Relaxed structures: P-421m BaTe3(100) on P4mm BaTiO3(210)

2 cells of BaTe3(100) on 2 of BaTiO3(210), with [010] along [001]; the film is strained by +1.3% and +0.4% in the plane and −0.9% along its normal. The learned potential PET-MAD placed the film on the substrate, for up to three pairs of terminations. DFT then relaxed up to 6 Å on each side of the interface, with the rest of the substrate held and the rest of the film rigid, and the same atoms of each slab alone.

The interface (34 Ba, 66 O, 36 Te and 22 Ti atoms), relaxed in r2SCAN+rVV10:
158
Lattice="8.0758 0 0 0 8.891 0 0 0 57.6" pbc="T T F"
O 3.878 2.6 6.781
O 7.916 2.6 6.781
Ti 2.057 2.871 7.213
Ti 6.095 2.871 7.213
O 1.995 7.292 7.224
O 6.033 7.292 7.224
Ba 4.03 8.812 7.861
Ba 8.068 8.812 7.861
O 1.975 4.438 7.959
O 6.013 4.438 7.959
O 1.952 1.781 8.614
O 5.99 1.781 8.614
Ti 2.083 6.333 8.669
Ti 6.121 6.333 8.669
O 3.945 6.262 8.894
O 7.983 6.262 8.894
Ba 0.004 3.646 9.802
Ba 4.042 3.646 9.802
O 1.95 8.058 9.772
O 5.988 8.058 9.772
O 3.93 0.906 10.565
O 7.968 0.906 10.565
Ti 2.094 0.82 10.702
Ti 6.132 0.82 10.702
O 1.968 5.273 10.715
O 6.005 5.273 10.715
O 1.96 2.625 11.488
O 5.998 2.625 11.488
Ba 0.011 7.054 11.483
Ba 4.049 7.054 11.483
O 1.974 0 12.415
O 6.012 0 12.415
Ti 2.087 4.446 12.415
O 3.953 4.446 12.415
Ti 6.125 4.446 12.415
O 7.991 4.446 12.415
Ba 0.013 1.778 13.305
Ba 4.051 1.778 13.305
O 1.974 6.224 13.305
O 6.012 6.224 13.305
O 1.974 3.556 14.194
O 6.012 3.556 14.194
Ti 2.087 8.002 14.194
O 3.953 8.002 14.194
Ti 6.125 8.002 14.194
O 7.991 8.002 14.194
O 1.974 0.889 15.083
O 6.012 0.889 15.083
Ba 0.013 5.335 15.083
Ba 4.051 5.335 15.083
Ti 2.087 2.667 15.972
O 3.953 2.667 15.972
Ti 6.125 2.667 15.972
O 7.991 2.667 15.972
O 1.974 7.113 15.972
O 6.012 7.113 15.972
Ba 0.013 0 16.861
Ba 4.051 0 16.861
O 1.974 4.446 16.861
O 6.012 4.446 16.861
O 1.974 1.778 17.75
O 6.012 1.778 17.75
Ti 2.087 6.224 17.75
O 3.953 6.224 17.75
Ti 6.125 6.224 17.75
O 7.991 6.224 17.75
Ba 0.013 3.556 18.639
Ba 4.051 3.556 18.639
O 1.974 8.002 18.639
O 6.012 8.002 18.639
Ti 2.087 0.889 19.528
O 3.953 0.889 19.528
Ti 6.125 0.889 19.528
O 7.991 0.889 19.528
O 1.974 5.335 19.528
O 6.012 5.335 19.528
O 1.971 2.699 20.42
O 6.005 2.681 20.427
Ba 0.005 7.142 20.422
Ba 4.048 7.135 20.435
O 6.003 0.029 21.263
O 1.972 0.054 21.285
Ti 2.113 4.469 21.257
Ti 6.136 4.489 21.281
O 7.979 4.452 21.333
O 3.941 4.44 21.351
Ba 4.061 1.746 22.172
Ba 8.064 1.74 22.183
O 1.958 6.208 22.184
O 5.993 6.179 22.177
O 1.94 3.546 23.093
O 6.062 3.526 23.146
Ti 2.039 7.916 23.12
O 3.951 7.972 23.074
Ti 6.07 7.973 23.123
O 8.008 8.007 23.059
Ba 8.074 5.342 24.018
O 1.953 0.835 24.139
O 5.973 0.805 24.052
Ba 4.06 5.341 24.285
Ti 2.094 2.715 24.703
O 6.051 7.149 24.739
Ti 6.09 2.74 24.821
O 1.934 7.153 24.785
O 3.971 2.579 24.868
O 7.96 2.343 25.078
Ba 3.989 8.736 25.643
Ba 8.002 8.731 25.636
O 1.787 4.088 25.814
O 6.237 4.232 25.797
Ba 0.101 3.871 27.629
Te 5.139 6.035 27.759
Te 5.58 1.607 28.034
Te 3.582 3.357 29.23
Te 3.513 7.772 29.273
Ba 7.176 8.168 29.974
Te 1.783 5.886 30.477
Te 1.701 1.713 30.582
Te 5.648 1.574 31.913
Te 5.585 5.908 31.886
Ba 3.215 3.732 33.386
Te 7.255 4.277 33.404
Ba 3.215 8.177 33.386
Te 7.255 8.722 33.404
Te 0.826 1.527 34.966
Te 0.826 5.973 34.966
Te 4.831 1.528 35.767
Te 4.831 5.974 35.767
Ba 7.259 3.748 37.334
Ba 7.259 8.193 37.334
Te 3.221 3.195 37.36
Te 3.221 7.64 37.36
Te 1.572 1.5 38.918
Te 1.572 5.946 38.918
Te 5.638 1.504 39.722
Te 5.638 5.949 39.722
Ba 3.215 3.732 41.285
Te 7.255 4.277 41.304
Ba 3.215 8.177 41.285
Te 7.255 8.722 41.304
Te 0.826 1.527 42.866
Te 0.826 5.973 42.866
Te 4.831 1.528 43.667
Te 4.831 5.974 43.667
Ba 7.259 3.748 45.234
Ba 7.259 8.193 45.234
Te 3.221 3.195 45.26
Te 3.221 7.64 45.26
Te 1.564 1.505 46.783
Te 1.564 5.95 46.783
Te 5.84 1.482 47.847
Te 5.84 5.927 47.847
Ba 3.198 3.733 48.893
Ba 3.198 8.179 48.893
Te 7.606 4.266 49.435
Te 7.606 8.712 49.435
Te 1.202 1.539 50.876
Te 1.202 5.985 50.876

The strained slab of P-421m BaTe3(100) alone (12 Ba and 36 Te atoms), relaxed in r2SCAN+rVV10:
48
Lattice="8.0758 0 0 0 8.891 0 0 0 38.4" pbc="T T F"
Te 5.194 1.557 7.669
Te 5.194 6.002 7.669
Te 3.567 3.313 9.1
Te 3.567 7.759 9.1
Ba 7.225 3.811 9.625
Ba 7.225 8.256 9.625
Te 1.812 1.632 10.656
Te 1.812 6.077 10.656
Te 5.606 1.589 11.752
Te 5.606 6.034 11.752
Ba 3.201 3.803 13.257
Te 7.241 4.348 13.276
Ba 3.201 8.248 13.257
Te 7.241 8.793 13.276
Te 0.812 1.598 14.837
Te 0.812 6.044 14.837
Te 4.817 1.6 15.639
Te 4.817 6.045 15.639
Te 3.207 3.266 17.232
Ba 7.245 3.819 17.206
Te 3.207 7.711 17.232
Ba 7.245 8.264 17.206
Te 1.558 1.571 18.789
Te 1.558 6.017 18.789
Te 5.625 1.575 19.593
Te 5.625 6.02 19.593
Ba 3.201 3.803 21.157
Te 7.241 4.348 21.175
Ba 3.201 8.248 21.157
Te 7.241 8.793 21.175
Te 0.812 1.598 22.737
Te 0.812 6.044 22.737
Te 4.817 1.6 23.539
Te 4.817 6.045 23.539
Te 3.207 3.266 25.131
Ba 7.245 3.819 25.106
Te 3.207 7.711 25.131
Ba 7.245 8.264 25.106
Te 1.55 1.576 26.655
Te 1.55 6.022 26.655
Te 5.825 1.553 27.719
Te 5.825 5.998 27.719
Ba 3.184 3.805 28.764
Ba 3.184 8.25 28.764
Te 7.592 4.338 29.306
Te 7.592 8.783 29.306
Te 1.188 1.611 30.747
Te 1.188 6.056 30.747

The interface (34 Ba, 66 O, 36 Te and 22 Ti atoms), relaxed in r2SCAN+rVV10:
158
Lattice="8.0758 0 0 0 8.891 0 0 0 57.6" pbc="T T F"
O 1.963 1.147 7.103
O 6.001 1.147 7.103
Ba 4.011 5.435 7.236
Ba 8.049 5.435 7.236
O 3.969 2.899 7.892
O 8.007 2.899 7.892
O 1.975 7.042 7.957
O 6.013 7.042 7.957
Ti 2.055 2.573 8.08
Ti 6.093 2.573 8.08
Ba 0.012 0.02 8.535
Ba 4.05 0.02 8.535
O 1.955 4.552 8.69
O 5.993 4.552 8.69
O 1.974 1.81 9.742
O 6.012 1.81 9.742
Ti 2.047 6.312 9.667
O 3.962 6.265 9.698
Ti 6.085 6.312 9.667
O 8 6.265 9.698
Ba 0.009 3.605 10.637
Ba 4.047 3.605 10.637
O 1.954 8.04 10.585
O 5.992 8.04 10.585
Ti 2.115 0.859 11.503
O 3.939 0.886 11.465
Ti 6.153 0.859 11.503
O 7.977 0.886 11.465
O 1.971 5.321 11.504
O 6.009 5.321 11.504
O 1.974 2.667 12.374
O 6.012 2.667 12.374
Ba 0.013 7.113 12.374
Ba 4.051 7.113 12.374
O 1.974 0 13.263
O 6.012 0 13.263
Ti 2.087 4.446 13.263
O 3.953 4.446 13.263
Ti 6.125 4.446 13.263
O 7.991 4.446 13.263
Ba 0.013 1.778 14.152
Ba 4.051 1.778 14.152
O 1.974 6.224 14.152
O 6.012 6.224 14.152
O 1.974 3.556 15.041
O 6.012 3.556 15.041
Ti 2.087 8.002 15.041
O 3.953 8.002 15.041
Ti 6.125 8.002 15.041
O 7.991 8.002 15.041
O 1.974 0.889 15.93
O 6.012 0.889 15.93
Ba 0.013 5.335 15.93
Ba 4.051 5.335 15.93
Ti 2.087 2.667 16.819
O 3.953 2.667 16.819
Ti 6.125 2.667 16.819
O 7.991 2.667 16.819
O 1.974 7.113 16.819
O 6.012 7.113 16.819
Ba 0.013 0 17.708
Ba 4.051 0 17.708
O 1.974 4.446 17.708
O 6.012 4.446 17.708
O 1.974 1.778 18.598
O 6.012 1.778 18.598
Ti 2.087 6.224 18.598
O 3.953 6.224 18.598
Ti 6.125 6.224 18.598
O 7.991 6.224 18.598
Ba 0.013 3.556 19.487
Ba 4.051 3.556 19.487
O 1.974 8.002 19.487
O 6.012 8.002 19.487
Ti 2.087 0.889 20.376
O 3.953 0.889 20.376
Ti 6.125 0.889 20.376
O 7.991 0.889 20.376
O 1.974 5.335 20.376
O 6.012 5.335 20.376
O 1.967 2.711 21.277
O 6.007 2.701 21.318
Ba 0.032 7.16 21.313
Ba 4.035 7.17 21.295
O 6.015 0.036 22.06
O 1.97 0.07 22.097
Ti 2.095 4.506 22.126
Ti 6.123 4.524 22.087
O 3.949 4.448 22.186
O 7.959 4.418 22.25
Ba 0.018 1.697 22.928
Ba 4.043 1.711 22.984
O 6.011 6.178 23.012
O 1.953 6.172 23.076
O 3.93 7.97 23.868
O 8.036 7.97 23.92
O 2.033 3.56 24.032
Ti 6.142 7.95 24.064
Ti 2.111 7.962 24.172
O 5.852 3.56 24.281
O 6.057 0.938 24.674
Ba 4.016 5.388 24.829
O 2.11 0.872 24.909
Ba 8.033 5.499 25.01
Ti 1.802 2.55 25.529
O 5.976 7.061 25.537
Ti 6.278 2.425 25.62
O 2.078 7.027 25.743
O 8.041 2.749 25.805
O 2.781 3.259 26.793
Te 5.456 0.718 27.725
Te 5.541 4.601 27.779
Ba 2.782 7.228 28.209
Te 7.209 6.617 28.836
Ba 3.067 2.757 29.343
Te 7.166 2.296 29.359
Te 0.736 0.317 30.487
Te 0.739 5.099 30.544
Te 4.711 0.386 31.461
Te 4.667 4.972 31.526
Ba 7.126 2.675 33.038
Ba 7.126 7.12 33.038
Te 3.087 3.22 33.056
Te 3.087 7.665 33.056
Te 1.44 0.47 34.618
Te 1.44 4.916 34.618
Te 5.511 0.472 35.42
Te 5.511 4.917 35.42
Te 7.12 2.138 37.012
Ba 3.082 2.691 36.986
Te 7.12 6.583 37.012
Ba 3.082 7.136 36.986
Te 0.693 0.443 38.57
Te 0.693 4.889 38.57
Te 4.703 0.447 39.374
Te 4.703 4.892 39.374
Ba 7.126 2.675 40.937
Ba 7.126 7.12 40.937
Te 3.087 3.22 40.956
Te 3.087 7.665 40.956
Te 1.44 0.47 42.518
Te 1.44 4.916 42.518
Te 5.511 0.472 43.319
Te 5.511 4.917 43.319
Te 7.12 2.138 44.912
Ba 3.082 2.691 44.886
Te 7.12 6.583 44.912
Ba 3.082 7.136 44.886
Te 0.701 0.448 46.435
Te 0.701 4.894 46.435
Te 4.502 0.425 47.499
Te 4.502 4.87 47.499
Ba 7.143 2.677 48.545
Ba 7.143 7.122 48.545
Te 2.736 3.21 49.087
Te 2.736 7.655 49.087
Te 1.063 0.483 50.528
Te 1.063 4.928 50.528
